Relaxed structures from a DFT study of Fe on Ru's site in RuAl (Pm-3m)

They can include metastable forms and reference structures, such as a clean host or a free molecule. Learned potentials proposed many of the starting structures, and made any amorphous part.

A periodic cell (Al64FeRu63, net moment 1.4 μB), relaxed in PBEsol:
128
Lattice="11.9032 0 0 0 11.9032 0 0 0 11.9032" pbc="T T T"
Ru 2.931 0 -0.001
Ru 5.952 0 -0.001
Ru 8.974 0 -0.001
Ru 0 2.929 -0.001
Ru 2.972 2.971 -0.001
Ru 5.952 2.974 -0.001
Ru 8.933 2.971 -0.001
Ru 0 5.951 -0.001
Ru 2.974 5.952 -0.001
Ru 5.952 5.952 -0.001
Ru 8.93 5.952 -0.001
Ru 2.971 8.932 -0.001
Ru 5.952 8.929 -0.001
Ru 8.933 8.932 -0.001
Ru 0.001 8.973 -0.001
Al 1.495 1.495 1.493
Al 4.462 1.484 1.483
Al 7.442 1.484 1.483
Al 10.409 1.495 1.494
Al 1.484 4.461 1.482
Al 4.463 4.462 1.483
Al 7.441 4.462 1.483
Al 10.42 4.461 1.483
Al 1.484 7.442 1.483
Al 4.463 7.441 1.483
Al 7.442 7.441 1.483
Al 10.42 7.442 1.483
Al 1.495 10.409 1.493
Al 4.462 10.419 1.483
Al 7.443 10.419 1.483
Al 10.41 10.409 1.494
Ru 0 0 2.929
Ru 2.971 0 2.969
Ru 5.952 0 2.973
Ru 8.933 0 2.97
Ru 0.001 2.971 2.971
Ru 2.978 2.978 2.977
Ru 5.952 2.974 2.973
Ru 8.925 2.978 2.978
Ru 0.001 5.951 2.973
Ru 2.975 5.951 2.973
Ru 5.952 5.952 2.972
Ru 8.929 5.952 2.974
Ru 0.001 8.933 2.97
Ru 2.978 8.925 2.977
Ru 5.952 8.929 2.973
Ru 8.926 8.925 2.977
Al 1.485 1.484 4.461
Al 4.463 1.483 4.461
Al 7.441 1.484 4.461
Al 10.42 1.484 4.461
Al 1.484 4.462 4.461
Al 4.465 4.465 4.464
Al 7.439 4.465 4.464
Al 10.42 4.462 4.462
Al 1.484 7.441 4.461
Al 4.465 7.438 4.464
Al 7.439 7.438 4.464
Al 10.421 7.441 4.461
Al 1.484 10.42 4.46
Al 4.462 10.42 4.461
Al 7.441 10.419 4.461
Al 10.42 10.419 4.46
Ru 0 0 5.951
Ru 2.974 0 5.951
Ru 5.952 0 5.951
Ru 8.93 0 5.95
Ru 0.001 2.974 5.951
Ru 2.975 2.974 5.951
Ru 5.952 2.973 5.951
Ru 8.929 2.974 5.951
Ru 0.001 5.951 5.951
Ru 2.973 5.952 5.951
Ru 5.952 5.952 5.951
Ru 8.931 5.952 5.951
Ru 0.001 8.929 5.951
Ru 2.975 8.929 5.951
Ru 5.952 8.93 5.951
Ru 8.93 8.929 5.951
Al 1.484 1.483 7.441
Al 4.463 1.483 7.44
Al 7.441 1.483 7.44
Al 10.42 1.484 7.441
Al 1.484 4.462 7.44
Al 4.465 4.465 7.438
Al 7.439 4.465 7.437
Al 10.42 4.462 7.44
Al 1.484 7.441 7.44
Al 4.465 7.438 7.438
Al 7.439 7.438 7.437
Al 10.42 7.441 7.44
Al 1.484 10.42 7.441
Al 4.463 10.419 7.44
Al 7.442 10.419 7.44
Al 10.42 10.419 7.441
Ru 2.972 0 8.932
Ru 5.952 0 8.928
Ru 8.933 0 8.931
Ru 0.001 2.971 8.931
Ru 2.979 2.978 8.924
Ru 5.952 2.974 8.928
Ru 8.925 2.978 8.924
Ru 0.001 5.951 8.929
Ru 2.975 5.952 8.928
Ru 5.952 5.952 8.93
Ru 8.929 5.952 8.928
Ru 0.001 8.932 8.932
Ru 2.979 8.925 8.925
Ru 5.952 8.929 8.928
Ru 8.926 8.925 8.924
Ru 0 0 8.973
Al 1.495 1.495 10.408
Al 4.462 1.484 10.419
Al 7.443 1.483 10.419
Al 10.409 1.495 10.407
Al 1.484 4.461 10.419
Al 4.463 4.462 10.419
Al 7.442 4.462 10.419
Al 10.42 4.461 10.419
Al 1.484 7.442 10.419
Al 4.463 7.441 10.419
Al 7.442 7.441 10.419
Al 10.42 7.442 10.419
Al 1.495 10.409 10.408
Al 4.462 10.419 10.419
Al 7.443 10.419 10.419
Al 10.409 10.409 10.408
Fe 0.001 0.002 11.902

A periodic cell (Al64FeRu63, net moment 2.1 μB), relaxed in PBEsol:
128
Lattice="11.9032 0 0 0 11.9032 0 0 0 11.9032" pbc="T T T"
Fe 0 0 0
Ru 2.916 0 0
Ru 5.952 0 0
Ru 8.987 0 0
Ru 0 2.916 0
Ru 2.975 2.975 0
Ru 5.952 2.973 0
Ru 8.928 2.975 0
Ru 0 5.952 0
Ru 2.973 5.952 0
Ru 5.952 5.952 0
Ru 8.93 5.952 0
Ru 2.975 8.928 0
Ru 5.952 8.93 0
Ru 8.928 8.928 0
Ru 0 8.987 0
Al 1.507 1.507 1.507
Al 4.459 1.482 1.482
Al 7.445 1.482 1.482
Al 10.396 1.507 1.507
Al 1.482 4.459 1.482
Al 4.463 4.463 1.485
Al 7.44 4.463 1.485
Al 10.421 4.459 1.482
Al 1.482 7.445 1.482
Al 4.463 7.44 1.485
Al 7.44 7.44 1.485
Al 10.421 7.445 1.482
Al 1.507 10.396 1.507
Al 4.459 10.421 1.482
Al 7.445 10.421 1.482
Al 10.396 10.396 1.507
Ru 0 0 2.916
Ru 2.975 0 2.975
Ru 5.952 0 2.973
Ru 8.928 0 2.975
Ru 0 2.975 2.975
Ru 2.983 2.983 2.983
Ru 5.952 2.974 2.974
Ru 8.92 2.983 2.983
Ru 0 5.952 2.973
Ru 2.974 5.952 2.974
Ru 5.952 5.952 2.973
Ru 8.93 5.952 2.974
Ru 0 8.928 2.975
Ru 2.983 8.92 2.983
Ru 5.952 8.93 2.974
Ru 8.92 8.92 2.983
Al 1.482 1.482 4.459
Al 4.463 1.485 4.463
Al 7.44 1.485 4.463
Al 10.421 1.482 4.459
Al 1.485 4.463 4.463
Al 4.466 4.466 4.466
Al 7.437 4.466 4.466
Al 10.418 4.463 4.463
Al 1.485 7.44 4.463
Al 4.466 7.437 4.466
Al 7.437 7.437 4.466
Al 10.418 7.44 4.463
Al 1.482 10.421 4.459
Al 4.463 10.418 4.463
Al 7.44 10.418 4.463
Al 10.421 10.421 4.459
Ru 0 0 5.952
Ru 2.973 0 5.952
Ru 5.952 0 5.952
Ru 8.93 0 5.952
Ru 0 2.973 5.952
Ru 2.974 2.974 5.952
Ru 5.952 2.973 5.952
Ru 8.93 2.974 5.952
Ru 0 5.952 5.952
Ru 2.973 5.952 5.952
Ru 5.952 5.952 5.952
Ru 8.93 5.952 5.952
Ru 0 8.93 5.952
Ru 2.974 8.93 5.952
Ru 5.952 8.93 5.952
Ru 8.93 8.93 5.952
Al 1.482 1.482 7.445
Al 4.463 1.485 7.44
Al 7.44 1.485 7.44
Al 10.421 1.482 7.445
Al 1.485 4.463 7.44
Al 4.466 4.466 7.437
Al 7.437 4.466 7.437
Al 10.418 4.463 7.44
Al 1.485 7.44 7.44
Al 4.466 7.437 7.437
Al 7.437 7.437 7.437
Al 10.418 7.44 7.44
Al 1.482 10.421 7.445
Al 4.463 10.418 7.44
Al 7.44 10.418 7.44
Al 10.421 10.421 7.445
Ru 2.975 0 8.928
Ru 5.952 0 8.93
Ru 8.928 0 8.928
Ru 0 2.975 8.928
Ru 2.983 2.983 8.92
Ru 5.952 2.974 8.93
Ru 8.92 2.983 8.92
Ru 0 5.952 8.93
Ru 2.974 5.952 8.93
Ru 5.952 5.952 8.93
Ru 8.93 5.952 8.93
Ru 0 8.928 8.928
Ru 2.983 8.92 8.92
Ru 5.952 8.93 8.93
Ru 8.92 8.92 8.92
Ru 0 0 8.987
Al 1.507 1.507 10.396
Al 4.459 1.482 10.421
Al 7.445 1.482 10.421
Al 10.396 1.507 10.396
Al 1.482 4.459 10.421
Al 4.463 4.463 10.418
Al 7.44 4.463 10.418
Al 10.421 4.459 10.421
Al 1.482 7.445 10.421
Al 4.463 7.44 10.418
Al 7.44 7.44 10.418
Al 10.421 7.445 10.421
Al 1.507 10.396 10.396
Al 4.459 10.421 10.421
Al 7.445 10.421 10.421
Al 10.396 10.396 10.396

A periodic cell (Al64FeRu63, net moment 1 μB), relaxed in r2SCAN:
128
Lattice="11.9309 0 0 0 11.9309 0 0 0 11.9309" pbc="T T T"
Fe 0 0 0
Ru 2.889 0 0
Ru 5.965 0 0
Ru 9.042 0 0
Ru 0 2.889 0
Ru 2.988 2.988 0
Ru 5.965 2.978 0
Ru 8.943 2.988 0
Ru 0 5.965 0
Ru 2.978 5.965 0
Ru 5.965 5.965 0
Ru 8.953 5.965 0
Ru 2.988 8.943 0
Ru 8.943 8.943 0
Ru 0 9.042 0
Ru 5.965 8.953 0
Al 1.543 1.543 1.543
Al 4.464 1.482 1.482
Al 7.467 1.482 1.482
Al 10.388 1.543 1.543
Al 1.482 4.464 1.482
Al 4.476 4.476 1.487
Al 7.455 4.476 1.487
Al 10.449 4.464 1.482
Al 1.482 7.467 1.482
Al 4.476 7.455 1.487
Al 7.455 7.455 1.487
Al 10.449 7.467 1.482
Al 1.543 10.388 1.543
Al 4.464 10.449 1.482
Al 7.467 10.449 1.482
Al 10.388 10.388 1.543
Ru 0 0 2.889
Ru 2.988 0 2.988
Ru 5.965 0 2.978
Ru 8.943 0 2.988
Ru 0 2.988 2.988
Ru 3.001 3.001 3.001
Ru 5.965 2.979 2.979
Ru 8.93 3.001 3.001
Ru 0 5.965 2.978
Ru 2.979 5.965 2.979
Ru 5.965 5.965 2.979
Ru 8.952 5.965 2.979
Ru 0 8.943 2.988
Ru 3.001 8.93 3.001
Ru 8.93 8.93 3.001
Ru 5.965 8.952 2.979
Al 1.482 1.482 4.464
Al 4.476 1.487 4.476
Al 7.455 1.487 4.476
Al 10.449 1.482 4.464
Al 1.487 4.476 4.476
Al 4.481 4.481 4.481
Al 7.45 4.481 4.481
Al 10.444 4.476 4.476
Al 1.487 7.455 4.476
Al 4.481 7.45 4.481
Al 7.45 7.45 4.481
Al 10.444 7.455 4.476
Al 1.482 10.449 4.464
Al 4.476 10.444 4.476
Al 7.455 10.444 4.476
Al 10.449 10.449 4.464
Ru 0 0 5.965
Ru 2.978 0 5.965
Ru 5.965 0 5.965
Ru 8.953 0 5.965
Ru 0 2.978 5.965
Ru 2.979 2.979 5.965
Ru 5.965 2.979 5.965
Ru 8.952 2.979 5.965
Ru 0 5.965 5.965
Ru 2.979 5.965 5.965
Ru 5.965 5.965 5.965
Ru 8.952 5.965 5.965
Ru 0 8.953 5.965
Ru 2.979 8.952 5.965
Ru 5.965 8.952 5.965
Ru 8.952 8.952 5.965
Al 1.482 1.482 7.467
Al 4.476 1.487 7.455
Al 7.455 1.487 7.455
Al 10.449 1.482 7.467
Al 1.487 4.476 7.455
Al 4.481 4.481 7.45
Al 7.45 4.481 7.45
Al 10.444 4.476 7.455
Al 1.487 7.455 7.455
Al 4.481 7.45 7.45
Al 7.45 7.45 7.45
Al 10.444 7.455 7.455
Al 1.482 10.449 7.467
Al 4.476 10.444 7.455
Al 7.455 10.444 7.455
Al 10.449 10.449 7.467
Ru 2.988 0 8.943
Ru 8.943 0 8.943
Ru 0 2.988 8.943
Ru 3.001 3.001 8.93
Ru 8.93 3.001 8.93
Ru 0 8.943 8.943
Ru 3.001 8.93 8.93
Ru 8.93 8.93 8.93
Ru 0 0 9.042
Ru 5.965 0 8.953
Ru 5.965 2.979 8.952
Ru 0 5.965 8.953
Ru 2.979 5.965 8.952
Ru 5.965 5.965 8.952
Ru 8.952 5.965 8.952
Ru 5.965 8.952 8.952
Al 1.543 1.543 10.388
Al 4.464 1.482 10.449
Al 7.467 1.482 10.449
Al 10.388 1.543 10.388
Al 1.482 4.464 10.449
Al 4.476 4.476 10.444
Al 7.455 4.476 10.444
Al 10.449 4.464 10.449
Al 1.482 7.467 10.449
Al 4.476 7.455 10.444
Al 7.455 7.455 10.444
Al 10.449 7.467 10.449
Al 1.543 10.388 10.388
Al 4.464 10.449 10.449
Al 7.467 10.449 10.449
Al 10.388 10.388 10.388

A periodic cell (Al64FeRu63, net moment 2.2 μB), relaxed in RPBE:
128
Lattice="12.0847 0 0 0 12.0847 0 0 0 12.0847" pbc="T T T"
Fe 0 0 0
Ru 2.942 0 0
Ru 6.042 0 0
Ru 9.143 0 0
Ru 0 2.942 0
Ru 3.023 3.023 0
Ru 6.042 3.017 0
Ru 9.061 3.023 0
Ru 0 6.042 0
Ru 3.017 6.042 0
Ru 6.042 6.042 0
Ru 9.067 6.042 0
Ru 0 9.143 0
Ru 3.023 9.061 0
Ru 6.042 9.067 0
Ru 9.061 9.061 0
Al 1.548 1.548 1.548
Al 4.524 1.503 1.503
Al 7.56 1.503 1.503
Al 10.537 1.548 1.548
Al 1.503 4.524 1.503
Al 4.532 4.532 1.507
Al 7.552 4.532 1.507
Al 10.582 4.524 1.503
Al 1.503 7.56 1.503
Al 4.532 7.552 1.507
Al 7.552 7.552 1.507
Al 10.582 7.56 1.503
Al 1.548 10.537 1.548
Al 10.537 10.537 1.548
Al 4.524 10.582 1.503
Al 7.56 10.582 1.503
Ru 0 0 2.942
Ru 3.023 0 3.023
Ru 6.042 0 3.017
Ru 9.061 0 3.023
Ru 0 3.023 3.023
Ru 3.034 3.034 3.034
Ru 6.042 3.018 3.018
Ru 9.05 3.034 3.034
Ru 0 6.042 3.017
Ru 3.018 6.042 3.018
Ru 6.042 6.042 3.018
Ru 9.066 6.042 3.018
Ru 0 9.061 3.023
Ru 3.034 9.05 3.034
Ru 6.042 9.066 3.018
Ru 9.05 9.05 3.034
Al 1.503 1.503 4.524
Al 4.532 1.507 4.532
Al 7.552 1.507 4.532
Al 10.582 1.503 4.524
Al 1.507 4.532 4.532
Al 4.537 4.537 4.537
Al 7.548 4.537 4.537
Al 10.578 4.532 4.532
Al 4.537 7.548 4.537
Al 7.548 7.548 4.537
Al 1.507 7.552 4.532
Al 10.578 7.552 4.532
Al 1.503 10.582 4.524
Al 4.532 10.578 4.532
Al 7.552 10.578 4.532
Al 10.582 10.582 4.524
Ru 0 0 6.042
Ru 3.017 0 6.042
Ru 6.042 0 6.042
Ru 9.067 0 6.042
Ru 0 3.017 6.042
Ru 3.018 3.018 6.042
Ru 6.042 3.018 6.042
Ru 9.066 3.018 6.042
Ru 0 6.042 6.042
Ru 3.018 6.042 6.042
Ru 6.042 6.042 6.042
Ru 9.067 6.042 6.042
Ru 0 9.067 6.042
Ru 3.018 9.066 6.042
Ru 6.042 9.067 6.042
Ru 9.066 9.066 6.042
Al 4.537 4.537 7.548
Al 7.548 4.537 7.548
Al 4.537 7.548 7.548
Al 7.548 7.548 7.548
Al 1.503 1.503 7.56
Al 4.532 1.507 7.552
Al 7.552 1.507 7.552
Al 10.582 1.503 7.56
Al 1.507 4.532 7.552
Al 10.578 4.532 7.552
Al 1.507 7.552 7.552
Al 10.578 7.552 7.552
Al 1.503 10.582 7.56
Al 4.532 10.578 7.552
Al 7.552 10.578 7.552
Al 10.582 10.582 7.56
Ru 0 0 9.143
Ru 3.023 0 9.061
Ru 6.042 0 9.067
Ru 9.061 0 9.061
Ru 0 3.023 9.061
Ru 3.034 3.034 9.05
Ru 6.042 3.018 9.066
Ru 9.05 3.034 9.05
Ru 0 6.042 9.067
Ru 3.018 6.042 9.066
Ru 6.042 6.042 9.067
Ru 9.066 6.042 9.066
Ru 0 9.061 9.061
Ru 3.034 9.05 9.05
Ru 6.042 9.066 9.066
Ru 9.05 9.05 9.05
Al 1.548 1.548 10.537
Al 10.537 1.548 10.537
Al 1.548 10.537 10.537
Al 10.537 10.537 10.537
Al 4.524 1.503 10.582
Al 7.56 1.503 10.582
Al 1.503 4.524 10.582
Al 4.532 4.532 10.578
Al 7.552 4.532 10.578
Al 10.582 4.524 10.582
Al 1.503 7.56 10.582
Al 4.532 7.552 10.578
Al 7.552 7.552 10.578
Al 10.582 7.56 10.582
Al 4.524 10.582 10.582
Al 7.56 10.582 10.582
